Relaxed crystal structures

Tb2PbTe (I41/amd), relaxed in r2SCAN:
{"group": "I4_1/amd", "origin": 2, "cell": {"a": 6.236, "c": 12.53}, "sites": [["Tb", "8e", 0, 0.25, 0.121], ["Pb", "4a", 0, 0.75, 0.125], ["Te", "4b", 0, 0.25, 0.375]]}

Tb2PbTe (R-3m), relaxed in r2SCAN:
{"group": "R-3m", "cell": {"a": 4.425, "c": 21.712}, "sites": [["Tb", "6c", 0, 0, 0.2543], ["Pb", "3a", 0, 0, 0], ["Te", "3b", 0, 0, 0.5]]}
